Relaxed structures from a DFT study of the aqueous equilibrium [TaO(OH)3(H2O)2] + H2PO2⁻ + H⁺ ⇌ [Ta(H2PO2)(OH)4(H2O)] + H2O; ligand, in any protonation state: hypophosphite

They can include metastable forms and fragments. Learned potentials proposed many of the starting structures.

A dissolved species (8 H, 7 O, 1 P and 1 Ta atoms, singlet), relaxed in B3LYP-D4 in a continuum of water:
17
pbc="F F F"
Ta 0.7 -0.884 0.045
O 0.244 0.941 -0.86
P -0.714 2.149 -0.762
O -1.847 1.966 0.214
H -1.181 2.39 -2.064
H 0.072 3.267 -0.435
O 1.352 0.243 1.495
O -1.329 -0.519 1.048
O 2.393 -1.177 -0.814
O -0.348 -1.617 -1.43
O 0.66 -2.492 1.095
H 1.301 1.205 1.583
H 0.033 -2.756 1.784
H -2.019 -1.138 0.757
H 3.231 -0.866 -0.437
H -1.674 0.396 0.844
H -0.873 -1.109 -2.064

A dissolved species (6 H, 6 O, 1 P and 1 Ta atoms, singlet), relaxed in B3LYP-D4 in a continuum of water:
14
pbc="F F F"
Ta 0.162 -0.714 -1.032
O -0.2 1.167 -0.318
P -0.1 2.128 0.896
O 0.536 1.507 2.111
H -1.407 2.574 1.152
H 0.608 3.252 0.443
O 0.047 -2.641 -0.788
O 0.997 -0.839 0.997
O 1.581 -0.547 -2.048
O -1.272 -0.529 -2.325
H 0.902 -0.05 1.607
H -0.566 -3.044 -0.154
H 0.913 -1.658 1.512
H -2.201 -0.606 -2.053

A dissolved species (8 H, 7 O, 1 P and 1 Ta atoms, singlet), relaxed in B3LYP-D4 in a continuum of water:
17
pbc="F F F"
Ta 0.86 0.647 0.165
O -0.298 -0.868 1.058
P -1.732 -1.397 0.825
O -2.111 -1.533 -0.628
H -1.809 -2.623 1.505
H -2.613 -0.537 1.503
O -0.036 -0.251 -1.723
O 2.24 -0.659 -0.188
O -0.801 1.647 0.007
O 1.404 1.223 1.912
O 1.84 1.988 -0.838
H -0.868 -0.765 -1.51
H 0.537 -0.855 -2.224
H 2.341 -1.373 -0.833
H -1.451 1.657 -0.709
H 1.064 0.86 2.744
H 1.434 2.839 -1.065

A dissolved species (8 H, 7 O, 1 P and 1 Ta atoms, singlet), relaxed in B3LYP-D4 in a continuum of water:
17
pbc="F F F"
Ta 0.638 -0.856 0.239
O 0.494 0.939 -0.859
P -0.281 2.268 -0.72
O -1.653 2.125 -0.11
H -0.336 2.828 -2.006
H 0.52 3.144 0.035
O 0.689 0.242 1.838
O -1.57 -0.445 0.572
O 2.516 -0.929 -0.15
O -0.043 -1.749 -1.342
O 0.558 -2.478 1.297
H -0.025 0.684 2.319
H 0.366 -3.339 0.895
H -2.187 -0.969 0.034
H 3.005 -0.262 -0.655
H -1.783 0.516 0.386
H -0.908 -1.721 -1.774

A dissolved species with 12 outer waters (32 H, 19 O, 1 P and 1 Ta atoms, singlet), relaxed in B3LYP-D4 in a continuum of water:
53
pbc="F F F"
Ta 1.228 -0.343 -0.555
O 1.168 1.342 -1.84
P 0.408 2.644 -2.116
O -1.022 2.662 -1.609
H 0.441 2.856 -3.503
H 1.134 3.703 -1.548
O 1.793 0.964 0.761
O -0.881 0.426 0.005
O 2.938 -0.96 -1.095
O 0.238 -1.212 -2.001
O 0.829 -1.699 0.749
H 1.545 1.911 0.937
H 0.444 -1.593 1.658
H -1.581 -0.271 -0.122
H 3.089 -1.779 -1.655
H -1.143 1.203 -0.543
H -0.585 -0.922 -2.467
O 1.49 -5.076 -1.751
H 1.832 -5.611 -1.019
H 0.701 -4.613 -1.38
O -0.635 -3.526 -0.804
H -0.184 -3.197 0
H -0.376 -2.814 -1.437
O 1.16 3.485 1.475
H 1.091 3.251 2.428
H 0.23 3.683 1.216
O -2.664 -1.562 -0.415
H -3.419 -1.73 0.169
H -2.139 -2.392 -0.438
O 0.781 2.363 3.976
H 0.829 2.679 4.89
H 1.385 1.578 3.914
O 2.244 0.146 3.375
H 1.531 -0.512 3.497
H 2.177 0.376 2.417
O -2.222 -0.726 -3.08
H -2.606 -0.996 -2.221
H -2.517 0.206 -3.207
O -2.957 1.926 -3.376
H -3.829 2.113 -2.998
H -2.308 2.268 -2.713
O -1.515 3.881 0.794
H -1.921 3.202 1.356
H -1.425 3.453 -0.09
O 3.258 -3.143 -2.568
H 2.65 -3.861 -2.252
H 4.149 -3.519 -2.513
O -1.389 1.047 2.734
H -0.688 1.599 3.146
H -1.149 0.972 1.786
O -0.165 -1.336 3.23
H -0.705 -2.02 3.653
H -0.736 -0.528 3.149

A dissolved species with 12 outer waters (32 H, 19 O, 1 P and 1 Ta atoms, singlet), relaxed in B3LYP-D4 in a continuum of water:
53
pbc="F F F"
Ta 0.602 -0.084 -1.493
O -0.326 1.625 -2.105
P -1.582 2.523 -1.96
O -2.696 1.902 -1.156
H -1.989 2.826 -3.268
H -1.145 3.731 -1.396
O 1.113 0.899 0.17
O -1.408 -0.423 -0.577
O 2.325 0.262 -2.317
O 0.004 -1.064 -3.018
O 1.055 -1.731 -0.526
H 0.748 1.781 0.454
H 1.141 -1.723 0.44
H -1.82 -1.348 -0.688
H 3.008 0.708 -1.761
H -2.085 0.27 -0.771
H 0.249 -1.915 -3.472
O -2.373 -2.825 -0.677
H -2.475 -2.969 0.296
H -1.608 -3.385 -0.943
O 0.023 -4.081 -1.411
H 0.478 -3.285 -1.033
H 0.325 -4.833 -0.881
O 0.153 3.199 1.202
H 0.588 3.09 2.079
H -0.781 2.934 1.36
O -2.507 -2.954 2.081
H -2.177 -2.039 2.251
H -3.398 -2.978 2.462
O 3.35 -2.056 -3.529
H 3.032 -1.234 -3.088
H 3.952 -2.465 -2.89
O 1.212 -0.015 2.685
H 1.852 -0.725 2.838
H 1.286 0.231 1.723
O -2.62 4.475 3.204
H -1.748 4.889 3.121
H -2.57 3.683 2.624
O -1.505 -0.374 2.206
H -1.392 -0.399 1.229
H -0.582 -0.319 2.541
O 0.944 -3.381 -3.961
H 0.698 -3.827 -3.121
H 1.858 -3.04 -3.813
O -2.459 2.223 1.599
H -2.63 2.103 0.637
H -2.185 1.338 1.929
O 1.35 2.569 3.644
H 1.406 1.612 3.412
H 2.27 2.862 3.732
O 3.778 1.51 -0.302
H 2.887 1.329 0.08
H 4.376 0.901 0.156
